Relaxed surfaces of CrHg3Cd8Te12 (P1)

Miller indices refer to the conventional cell with roughly a = 10.3 Å, b = 8.0 Å, c = 10.3 Å, alpha = 82.6°, beta = 84.2°, gamma = 82.6°. A slab's termination, or an adsorbate's site, needn't be the most stable one. Unless it was free, the lattice is the bulk crystal's, which may come from another functional.

A (10-1) slab (16 Cd, 2 Cr, 6 Hg and 24 Te atoms, net moment 8 μB), relaxed in r2SCAN with the first 16 atoms held:
48
Lattice="7.9675 0 0 -3.0429 15.0372 0 0 0 26.0865" pbc="T T F"
Te -1.61 10.333 11.829
Te 3.918 2.824 11.869
Hg 1.257 3.843 11.862
Te 1.243 6.693 11.902
Cd -1.497 7.489 11.869
Hg 3.646 11.213 11.899
Te 3.639 14.065 11.86
Cd 0.967 15.03 11.879
Hg 0.022 0.004 14.185
Te -0.047 2.843 14.192
Cd 5.249 3.763 14.188
Te 5.093 6.585 14.189
Cr 2.495 7.49 14.191
Te 2.297 10.194 14.194
Cd -0.348 11.244 14.189
Te -0.344 14.072 14.19
Te 1.27 6.659 6.955
Te -1.443 10.419 6.969
Te 3.807 2.768 7.081
Te 3.632 14.048 7.098
Cr 4.432 0.276 7.775
Cd 1.463 4.052 7.819
Hg -1.126 7.79 7.785
Cd 4.102 11.41 7.811
Cd 5.087 3.67 9.404
Cd 2.422 7.442 9.402
Cd -0.358 11.306 9.424
Cd 4.9 14.956 9.432
Te -0.317 14.158 9.497
Te -0.179 2.774 9.633
Te 5.121 6.521 9.569
Te 2.305 10.277 9.576
Te 1.162 6.614 16.411
Te 3.879 2.786 16.466
Te -1.685 10.284 16.476
Te 3.556 14.021 16.454
Cd 1.201 3.759 16.606
Cd 6.395 7.436 16.602
Cd 3.571 11.169 16.596
Cd 0.876 14.979 16.622
Cd 0.354 0.244 18.23
Hg 5.618 4.018 18.261
Cd 2.851 7.77 18.28
Hg 0.063 11.524 18.266
Te 0.065 2.892 19.034
Te 5.269 6.653 19.065
Te 2.473 10.409 19.076
Te -0.281 14.166 19.056

A (111) slab (16 Cd, 2 Cr, 6 Hg and 24 Te atoms, net moment 8 μB), relaxed in r2SCAN with the first 18 atoms held:
48
Lattice="12.1318 0 0 4.0515 11.4204 0 0 0 25.3978" pbc="T T F"
Hg 12.644 1.789 10.564
Cd 10.063 5.681 10.575
Cd 7.275 9.415 10.573
Te 14.297 8.668 11.689
Te 7.542 1.053 11.779
Te 4.851 4.852 11.767
Hg 4.89 2.034 12.123
Cd 11.667 9.651 12.149
Cd 2.214 5.857 12.159
Te 11.866 1.229 13.247
Te 6.468 8.875 13.239
Te 9.312 5.142 13.266
Cd 9.28 2.313 13.642
Hg 6.64 6.065 13.629
Cd 3.833 9.844 13.645
Te 10.723 8.942 14.747
Te 4.073 1.448 14.786
Te 13.383 5.221 14.761
Te 6.826 0.617 7.038
Te 4.178 4.342 7.04
Te 13.85 8.358 7.413
Cd 4.585 1.831 8.095
Cd 2.099 5.7 8.205
Hg 11.474 9.616 8.159
Te 8.506 4.577 8.562
Te 10.937 0.566 8.738
Te 5.523 8.219 8.761
Cd 8.411 1.846 9.087
Cd 5.899 5.411 9.06
Cr 15.383 9.436 9.311
Te 3.175 0.815 10.277
Te 12.68 4.629 10.27
Te 9.946 8.496 10.259
Cd 1.425 2.412 15.197
Cd 8.142 10.057 15.204
Cr 10.798 6.194 15.356
Cd 6.044 2.863 16.004
Cd 3.279 6.571 15.97
Hg 12.616 10.455 15.953
Te 8.555 1.789 16.436
Te 15.18 9.326 16.386
Te 5.829 5.572 16.472
Cd 10.662 3.369 17.457
Cd 8.046 6.996 17.454
Hg 5.177 10.79 17.53
Te 0.923 2.078 17.976
Te 7.657 9.69 17.976
Te 10.51 6.016 18.112

A (011) slab (16 Cd, 2 Cr, 6 Hg and 24 Te atoms, net moment 8 μB), relaxed in r2SCAN with the first 17 atoms held:
48
Lattice="10.3885 0 0 -0.2114 12.1159 0 0 0 26.9285" pbc="T T F"
Te 7.857 5.295 10.903
Cd 4.924 1.131 11.679
Cd 9.954 7.062 11.668
Te 3.914 3.791 11.907
Te 8.898 9.682 11.961
Cr 5.901 5.398 12.815
Hg 0.571 11.444 12.799
Te 10.122 1.953 13.08
Te 4.754 7.86 13.076
Hg 1.828 3.731 13.848
Hg 6.795 9.676 13.887
Te 6 0.225 14.143
Te 0.66 6.302 14.173
Cd 8.056 1.982 15.042
Cd 2.727 8.028 15.047
Te 6.935 4.596 15.234
Te 1.67 10.637 15.299
Te 4.722 4.554 7.217
Te 9.766 10.626 7.235
Hg 6.011 2.542 8.315
Te 0.532 2.877 8.284
Hg 0.669 8.616 8.332
Te 5.616 8.887 8.338
Cd 1.163 0.257 8.793
Cd 6.239 6.269 8.882
Cd 2.775 4.14 9.344
Cd 7.843 10.187 9.382
Te 7.205 0.85 9.942
Te 1.862 6.91 9.938
Cd 9.277 2.84 10.564
Cd 3.945 8.887 10.61
Te 2.665 11.456 10.771
Cd 3.968 0.222 16.217
Cd 8.991 6.249 16.214
Te 2.994 2.922 16.298
Te 8.004 8.937 16.371
Cd 5.064 4.692 17.403
Cd 10.114 10.586 17.443
Te 9.162 1.114 17.477
Te 3.712 7.189 17.563
Cd 0.624 3.24 17.652
Cd 5.555 9.27 17.711
Cr 6.781 1.523 18.674
Te 9.762 5.387 18.8
Te 4.741 11.691 18.753
Hg 0.936 7.586 19.043
Te 5.986 3.663 19.792
Te 0.996 10.114 19.814
